Relaxed structures: amorphous Hf91La9 oxynitride with 42% N

A learned potential made each cell by melting and quenching, and DFT then relaxed it at 0 K.

A cell of the glass, with its volume free (Hf34La3N25O35), relaxed in r2SCAN+rVV10:
97
Lattice="10.8112 0 0 0 10.8112 0 0 0 10.8112" pbc="T T T"
O 8.292 6.76 0.13
O 6.4 4.613 0.201
O 0.702 0.207 0.312
La 9.131 0.942 0.571
O 9.183 3.366 0.635
Hf 7.211 8.366 0.741
Hf 2.268 1.905 0.832
O 5.265 10.603 0.819
O 4.119 2.678 1.054
Hf 1.841 5.056 1.128
N 5.225 7.453 1.211
O 6.749 1.941 1.258
Hf 3.981 9.084 1.347
Hf 9.834 6.581 1.615
N 10 8.577 1.559
Hf 7.564 3.905 1.73
O 7.73 10.1 1.711
Hf 0.784 9.756 1.983
N 1.15 3.282 2.125
N 2.324 8.425 2.351
N 2.197 0.615 2.488
O 3.508 5.02 2.495
O 7.701 7.697 2.644
Hf 6.223 0.32 2.71
N 0.805 6.11 2.717
O 10.18 0.303 2.756
N 6.129 5.16 2.843
N 8.908 5.107 2.883
Hf 4.901 3.448 3.027
Hf 4.749 6.581 3.054
Hf 8.894 9.246 3.409
N 4.768 9.556 3.396
O 4.733 1.468 3.468
Hf 0.701 1.653 3.576
O 7.036 2.898 3.584
Hf 0.041 4.434 3.563
O 9.751 2.65 3.754
Hf 1.517 7.628 4.045
Hf 7.544 6.207 4.102
O 0.123 9.166 4.062
Hf 3.344 0.124 4.172
N 7.552 10.623 4.246
O 3.244 6.714 4.636
N 1.556 3.726 4.922
N 5.803 7.054 4.925
O 8.907 7.591 4.916
O 4.619 3.719 4.981
Hf 8.378 3.277 5.1
O 2.584 9.196 5.121
O 1.545 0.806 5.165
O 10.016 4.677 5.422
Hf 3.134 4.839 5.459
Hf 4.545 8.528 5.508
O 4.574 0.347 5.921
Hf 6.787 0.137 6.015
N 7.56 5.17 6.062
O 0.663 7.356 6.142
O 9.898 2.327 6.428
La 0.488 9.849 6.368
O 7.155 2.247 6.482
Hf 9.73 6.342 6.541
Hf 0.709 3.56 6.795
N 6.116 9.044 6.842
Hf 6.709 7.007 7.038
N 8.469 10.668 7.197
O 3.797 7.69 7.294
N 2.675 4.818 7.402
Hf 3.837 1.072 7.701
O 2.122 2.325 7.685
Hf 6.57 3.908 7.714
O 2.538 10.271 7.709
N 8.565 7.474 7.895
Hf 8.766 1.771 8.048
N 10.737 5.173 7.998
O 5.782 5.703 8.301
La 1.879 6.746 8.473
N 4.965 2.805 8.635
N 5.365 0.028 8.669
N 8.235 3.699 8.712
Hf 4.511 8.964 8.693
Hf 7.318 9.804 8.65
O 0.386 8.838 8.855
Hf 3.113 3.633 9.017
O 10.324 2.059 9.261
O 7.523 0.923 9.615
Hf 9.65 7.669 9.598
N 6.109 8.098 9.602
Hf 1.819 10.283 9.594
Hf 10.081 4.072 9.753
N 3.135 1.148 9.884
O 8.594 9.3 10.15
O 3.411 5.455 10.234
N 3.064 8.868 10.205
Hf 5.378 6.095 10.333
Hf 5.414 1.476 10.382
O 1.532 3.583 10.396
N 0.13 6.001 10.732

A cell of the glass, with its volume free (Hf34La4N26O35), relaxed in r2SCAN+rVV10:
99
Lattice="10.954 0 0 0 10.954 0 0 0 10.954" pbc="T T T"
N 6.3 0.936 0.126
Hf 4.481 10.738 0.076
O 0.543 2.115 0.488
N 8.974 2.638 0.516
Hf 10.538 6.387 0.52
Hf 4.946 3.02 0.697
La 5.178 7.161 0.794
Hf 1.744 0.621 0.942
N 0.902 9.646 0.901
O 8.763 10.74 0.918
Hf 7.962 4.525 1.074
N 3.641 1.497 1.341
O 6.883 8.701 1.339
Hf 2.432 4.899 1.447
N 4.071 9.554 1.629
O 9.501 7.779 1.673
Hf 7.584 1.328 1.786
Hf 10.028 9.637 2.025
O 6.595 3.148 2.095
O 3.469 6.437 2.07
Hf 10.536 2.592 2.196
N 6.805 5.877 2.203
O 4.124 3.918 2.302
O 0.834 6.247 2.254
O 9.694 4.49 2.479
La 2.15 8.226 2.59
O 1.372 3.81 2.928
N 1.236 1.171 2.998
Hf 7.5 7.854 3.089
O 9.216 1.404 3.151
Hf 3.044 2.353 3.236
N 6.575 0.504 3.278
Hf 4.91 10.305 3.374
O 0.35 9.531 3.647
Hf 5.886 4.428 3.677
N 8.735 9.534 3.654
Hf 0.115 5.331 4.001
N 5.972 8.79 4.233
N 3.729 0.78 4.366
O 8.801 6.97 4.428
O 2.977 9.261 4.502
Hf 8.114 0.329 4.641
Hf 1.731 10.921 4.745
N 4.199 3.535 4.823
O 6.066 6.086 4.856
N 7.3 3.841 4.983
N 0.507 7.034 5.083
Hf 9.992 8.634 5.071
O 3.341 6.608 5.26
O 1.322 4.504 5.592
Hf 5.078 7.655 5.621
O 9.781 4.788 5.675
Hf 7.831 5.696 5.814
O 9.111 1.674 5.886
O 6.488 1.16 5.956
Hf 4.448 1.797 6.026
Hf 2.145 8.139 6.145
O 0.686 9.571 6.103
Hf 3.235 4.708 6.193
O 8.713 9.877 6.279
N 1.958 1.223 6.381
La 0.069 2.665 6.717
Hf 7.647 2.827 6.717
Hf 10.872 6.065 6.941
N 3.927 8.721 7.066
O 6.399 7.678 7.206
N 9.285 7.243 7.339
La 6.205 10.234 7.448
N 3.691 3.148 7.627
N 7.269 4.873 7.634
O 4.381 0.521 7.656
O 1.567 6.979 7.684
N 3.967 5.761 7.944
Hf 9.368 9.364 8.171
Hf 2.644 1.409 8.305
O 6.327 2.452 8.277
O 0.384 4.69 8.348
O 9.123 2.834 8.485
Hf 4.604 7.606 8.621
Hf 5.27 4.349 8.799
O 0.172 9.817 8.786
O 0.87 2.205 8.882
Hf 7.973 6.381 8.896
N 8.068 10.916 8.947
Hf 2.163 5.8 9.37
O 6.063 6.373 9.641
Hf 7.697 1.941 9.698
O 8.381 8.326 9.671
O 5.548 9.336 9.82
Hf 10.624 3.436 9.966
O 0.45 7.3 10.022
Hf 1.555 9.072 9.991
N 2.682 10.945 10.038
N 3.103 7.537 10.069
O 6.568 3.744 10.497
N 9.023 5.411 10.456
N 3.804 4.416 10.575
Hf 7.441 9.808 10.65
N 0.96 4.824 10.943

A cell of the glass, with its volume free (Hf34La3N25O35), relaxed in r2SCAN+rVV10:
97
Lattice="10.8535 0 0 0 10.8535 0 0 0 10.8535" pbc="T T T"
Hf 3.688 10.74 0.113
Hf 1.482 5.471 0.166
N 10.713 1.839 0.253
Hf 3.811 2.85 0.256
O 1.923 9.415 0.267
N 9.942 10.034 0.66
O 4.649 9.035 0.858
N 4.889 1.238 0.975
Hf 0.845 0.251 1.091
N 6.591 6.897 1.055
N 4.676 4.352 1.315
O 0.121 6.968 1.395
N 2.99 6.95 1.364
La 8.77 5.572 1.468
O 8.054 1.38 1.601
Hf 6.406 0.089 1.817
O 2.345 2.327 1.756
N 7.666 9.174 1.975
Hf 0.393 2.95 2.139
O 1.522 4.849 2.199
O 2.803 10.688 2.261
Hf 3.519 8.723 2.526
O 9.447 3.646 2.614
Hf 3.678 5.392 2.666
N 10.8 0.854 2.918
Hf 9.174 10.275 2.853
Hf 6.555 7.842 3.038
Hf 0.854 6.802 3.228
O 5.266 9.663 3.343
O 7.998 6.489 3.399
Hf 2.997 1.43 3.622
Hf 8.178 2.386 3.632
O 4.582 7.102 3.599
O 10.207 8.695 3.72
N 7.524 0.415 3.875
N 2.007 8.427 3.947
O 1.456 2.872 4.139
O 6.708 3.567 4.075
O 3.869 3.869 4.163
O 2.399 5.964 4.286
O 10.484 5.914 4.529
O 4.75 1.308 4.605
Hf 8.914 7.39 4.941
N 7.29 8.558 5.027
Hf 0.739 9.608 5.119
N 1.987 0.421 5.162
Hf 6.12 10.371 5.252
N 9.339 2.598 5.357
Hf 5.368 3.199 5.516
Hf 2.323 4.366 5.52
Hf 3.239 7.558 5.476
Hf 0.45 1.803 5.634
O 10.159 0.032 6.089
O 4.795 8.572 6.063
Hf 9.629 4.529 6.206
O 8.263 6.069 6.307
O 10.306 8.242 6.314
O 0.641 3.806 6.353
O 6.79 2.328 6.613
O 1.988 8.808 6.62
O 3.442 3.228 6.748
N 2.659 6.076 6.889
O 7.586 10.67 6.851
O 5.125 0.204 7.052
Hf 8.609 1.605 7.106
N 5.621 4.706 7.1
La 6.3 7.072 7.188
La 2.934 0.21 7.513
O 0.927 1.669 7.64
Hf 9.222 9.494 7.604
O 10.52 5.848 7.684
Hf 0.997 7.285 7.736
N 8.946 3.589 7.938
Hf 3.807 4.797 8.258
Hf 6.789 3.533 8.452
N 7.458 8.735 8.574
O 9.449 0.363 8.668
O 0.003 8.913 8.699
Hf 6.342 10.505 8.656
O 7.289 1.583 9
Hf 9.38 5.251 9.287
O 4.289 9.734 9.252
N 4.628 6.461 9.353
Hf 0.964 2.56 9.477
O 5.021 3.52 9.527
N 1.625 7.085 9.684
N 2.416 4.052 9.818
N 2.453 1.226 10.041
N 7.48 4.784 10
N 9.184 7.169 10.317
Hf 3.479 7.832 10.344
Hf 8.775 0.822 10.586
N 10.612 4.473 10.665
Hf 0.003 8.328 10.652
N 7.016 10.471 10.66
Hf 5.726 5.451 10.796
Hf 7.588 8.406 10.822

A cell of the glass, with its volume free (Hf34La3N25O35), relaxed in r2SCAN+rVV10:
97
Lattice="10.8689 0 0 0 10.8689 0 0 0 10.8689" pbc="T T T"
Hf 10.419 8.01 0.018
O 5.496 6.152 0.129
Hf 10.458 2.934 0.224
Hf 7.491 5.601 0.156
Hf 4.939 10.001 0.185
Hf 2.659 1.903 0.347
N 6.68 3.707 0.513
O 9.335 4.577 0.603
Hf 4.584 4.374 0.768
O 8.707 7.179 0.794
Hf 0.197 0.002 0.881
O 9.293 9.684 0.879
N 1.397 3.629 1.237
O 3.033 5.704 1.201
O 0.478 6.435 1.39
O 6.184 8.769 1.548
O 3.62 8.708 1.674
N 10.148 1.612 1.806
O 4.509 0.153 2.042
N 0.853 9.227 1.959
N 1.937 0.934 2.058
Hf 8.066 8.71 2.164
Hf 9.659 5.646 2.341
O 7.188 1.404 2.485
N 7.478 5.526 2.545
N 4.825 3.262 2.558
Hf 6.966 3.541 2.667
Hf 4.854 7.811 2.922
Hf 2.688 10.089 2.891
Hf 1.984 5.628 3.049
Hf 1.19 2.623 3.07
Hf 9.093 1.177 3.416
N 9.288 7.344 3.416
Hf 5.39 1.248 3.476
O 0.009 4.595 3.533
O 3.952 6.078 3.555
O 8.659 3.155 3.717
Hf 10.771 8.74 3.677
N 8.985 9.976 3.801
O 6.688 8.186 3.946
N 2.448 3.916 4.19
O 1.316 7.248 4.173
N 3.952 8.773 4.531
O 3.487 0.796 4.643
Hf 4.465 4.166 4.554
Hf 7.668 6.398 4.58
O 1.335 9.99 4.598
N 0.084 1.72 4.663
O 6.105 2.894 4.665
N 6.409 0.212 5.052
N 5.841 5.659 5.259
Hf 9.903 3.527 5.37
Hf 7.677 9.396 5.389
O 8.663 5.104 5.738
Hf 1.612 0.847 5.906
Hf 1.888 8.383 5.918
Hf 4.528 10.34 5.94
Hf 4.816 7.179 6.084
N 7.972 7.538 6.384
O 2.895 6.738 6.494
N 0.022 8.425 6.723
O 5.773 8.909 6.688
Hf 7.157 1.171 6.842
N 8.783 2.455 6.772
O 4.478 3.649 6.786
N 0.184 4.09 6.928
N 2.674 10.047 6.98
La 6.716 4.572 7.262
N 8.134 10.318 7.259
O 5.215 0.649 7.428
O 2.48 1.955 7.446
O 0.251 0.545 7.497
La 2.376 4.559 7.459
La 9.901 6.321 7.575
N 5.397 6.638 7.975
Hf 9.988 9.718 7.971
Hf 10.426 2.429 8.131
Hf 7.095 8.053 8.22
Hf 4.284 2.115 8.457
O 6.42 2.476 8.56
O 7.812 5.957 9.039
Hf 2.204 10.465 9.023
O 9.044 8.31 9.109
O 2.804 5.946 9.343
O 0.568 3.884 9.492
Hf 4.356 7.182 9.613
N 9.146 2.099 9.716
O 0.233 6.624 9.665
O 5.852 8.669 9.734
O 3.228 8.897 9.8
O 0.368 9.613 9.796
N 3.755 0.609 9.922
N 3.779 3.388 10.087
N 1.047 1.246 10.244
Hf 7.239 2.018 10.342
O 6.492 0.293 10.75
Hf 1.472 5.326 10.712

A cell of the glass, with its volume free (Hf34La4N26O35), relaxed in r2SCAN+rVV10:
99
Lattice="11.0162 0 0 0 11.0162 0 0 0 11.0162" pbc="T T T"
O 2.709 2.487 0.025
N 7.444 5.341 0.021
O 1.938 8.115 0.168
Hf 7.343 3.328 0.648
Hf 8.583 8.792 0.678
N 5.394 7.138 0.931
O 3.184 4.889 1.053
La 4.666 9.674 1.067
Hf 10.426 0.323 1.152
N 1.587 10.897 1.218
O 0.31 3.552 1.408
Hf 4.296 2.787 1.599
N 8.462 1.721 1.661
O 7.015 9.76 1.74
Hf 6.897 5.964 1.904
Hf 1.228 8.555 1.947
N 10.202 9.437 1.961
N 5.185 1.051 2.139
Hf 3.861 6.556 2.163
O 8.452 4.383 2.326
O 8.393 7.302 2.282
N 5.969 3.993 2.377
N 0.791 6.566 2.513
Hf 7.107 0.572 2.678
N 3.277 8.433 2.657
Hf 9.85 2.941 2.799
Hf 1.504 4.634 2.807
Hf 1.737 0.777 3.08
N 2.921 2.544 3.13
N 10.76 1.063 3.156
Hf 9.961 6.469 3.512
O 5.513 6.581 3.471
O 3.12 5.452 3.791
O 1.262 9.717 3.778
N 10.921 4.341 4.009
Hf 10.247 9.926 4.06
Hf 7.139 3.888 4.167
O 5.23 10.194 4.206
O 8.205 10.554 4.165
Hf 4.46 1.459 4.298
La 6.846 8.488 4.276
O 6.53 1.863 4.36
O 8.269 5.689 4.463
O 2.966 0.262 4.621
Hf 3.372 9.279 4.588
O 8.876 2.763 4.69
N 9.861 8.019 4.865
Hf 4.401 5.939 5.25
N 6.242 4.985 5.714
Hf 10.665 3.094 5.811
N 4.227 7.853 5.857
O 4.203 2.453 5.969
O 10.459 10.516 6.003
O 1.204 1.783 6.057
La 7.811 0.872 6.16
O 2.269 9.577 6.354
O 1.135 4.328 6.492
Hf 8.147 6.076 6.515
N 7.563 8.116 6.541
O 9.599 4.576 6.79
O 3.726 4.903 6.794
Hf 9.568 8.792 6.933
Hf 2.64 3.023 7.12
Hf 1.188 10.955 7.241
O 5.902 10.808 7.38
N 9.684 1.926 7.51
O 6.871 2.713 7.501
Hf 5.612 4.334 7.577
Hf 3.239 8.349 7.778
N 9.859 7.012 7.905
Hf 0.464 5.469 7.998
O 8.336 10.319 7.998
Hf 6.636 9.072 8.101
O 2.189 1.384 8.336
N 7.382 5.35 8.288
N 1.698 7.103 8.325
Hf 8.638 3.505 8.389
O 10.715 9.916 8.447
O 4.251 2.985 8.537
N 4.94 8.298 8.954
N 2.151 9.843 8.969
Hf 9.515 0.578 9.141
La 5.658 1.276 9.139
N 1.773 4.193 9.073
O 4.754 5.415 9.19
N 10.104 4.555 9.566
Hf 0.777 8.375 9.579
Hf 8.909 6.366 9.719
O 8.059 2.175 9.893
N 7.585 8.103 9.882
Hf 5.91 6.81 10.027
Hf 3.496 4.173 10.081
Hf 2.234 0.477 10.262
N 0.081 1.275 10.307
Hf 0.509 3.278 10.432
O 4.204 0.185 10.486
O 10.125 7.651 10.76
O 8.989 10.564 10.832
O 5.467 3.076 10.864

A cell of the glass, with its volume free (Hf34La3N25O35), relaxed in r2SCAN+rVV10:
97
Lattice="10.9046 0 0 0 10.9046 0 0 0 10.9046" pbc="T T T"
Hf 9.731 0.324 0.306
O 0.059 1.89 0.535
Hf 7.165 2.81 0.498
O 3.257 4.408 0.548
N 8.658 4.413 0.53
O 3.537 7.537 0.672
O 0.965 10.127 0.733
O 9.466 7.145 0.824
N 5.775 4.337 0.973
N 6.668 7.138 0.978
Hf 0.168 8.333 1.293
O 8.279 1.334 1.365
O 1.088 6.479 1.642
O 5.609 1.752 1.728
Hf 10.331 5.247 1.674
Hf 7.795 8.777 1.697
Hf 2.039 0.491 1.926
O 2.402 2.503 1.882
N 9.623 9.883 1.854
Hf 4.304 3.256 2.071
Hf 4.695 8.186 2.127
N 3.517 10.064 2.205
Hf 6.745 5.267 2.563
N 6.192 9.791 2.738
Hf 7.08 0.912 2.904
O 7.464 3.257 3.015
O 8.71 5.78 3.139
O 0.023 4.39 3.412
N 0.222 8.175 3.351
O 0.739 0.364 3.644
N 5.818 6.858 3.573
N 4.846 4.25 3.744
O 3.482 7.814 3.699
N 8.358 8.637 3.753
Hf 9.924 10.032 3.899
Hf 4.436 10.687 3.999
O 3.377 1.571 4.067
O 8.488 0.601 4.39
O 5.893 1.345 4.52
Hf 9.551 7.138 4.465
Hf 4.195 6.057 4.68
La 8.857 3.377 4.804
Hf 1.724 8.302 4.826
Hf 6.62 8.323 4.762
N 2.127 6.317 5.14
Hf 0.823 4.807 5.225
N 2.888 10.061 5.274
Hf 1.709 0.882 5.38
Hf 4.517 2.841 5.378
O 10.565 8.728 5.607
O 0.931 2.83 5.708
N 5.645 9.889 5.688
N 9.988 5.614 5.868
O 7.915 7.36 5.925
O 3.603 4.464 6.202
Hf 7.031 0.618 6.354
O 7.385 4.525 6.376
N 4.702 7.122 6.474
O 0.349 0.2 6.682
O 3.158 1.78 6.68
N 8.533 2.052 6.841
N 5.768 2.34 6.924
Hf 3.998 9.299 6.896
Hf 8.476 5.929 7.234
N 2.101 8.264 7.191
Hf 2.731 6.34 7.28
O 8.507 10.247 7.356
O 1.23 5.024 7.461
Hf 1.903 3.148 7.643
Hf 9.931 1.047 7.937
La 10.708 8.691 7.915
Hf 7.297 3.233 8.103
O 6.31 0.223 8.251
O 3.611 10.64 8.331
Hf 5.524 6.861 8.35
Hf 4.632 1.527 8.451
O 9.118 4.541 8.57
N 0.468 2.364 8.795
N 8.18 7.518 8.794
O 5.437 8.766 8.868
N 6.558 5.222 9.021
Hf 7.382 9.506 8.951
N 3.293 3.088 9.139
N 3.765 6.135 9.125
O 10.16 10.45 9.378
O 8.65 1.973 9.696
N 5.976 2.611 9.691
Hf 10.042 3.515 9.987
Hf 4.797 4.362 9.984
O 1.117 7.801 10.19
La 2.922 9.526 10.257
Hf 7.865 6.218 10.504
Hf 1.924 2.764 10.772
O 7.808 9.934 10.829
O 2.746 0.873 10.86
N 0.64 4.587 10.864
Hf 2.14 6.133 10.865
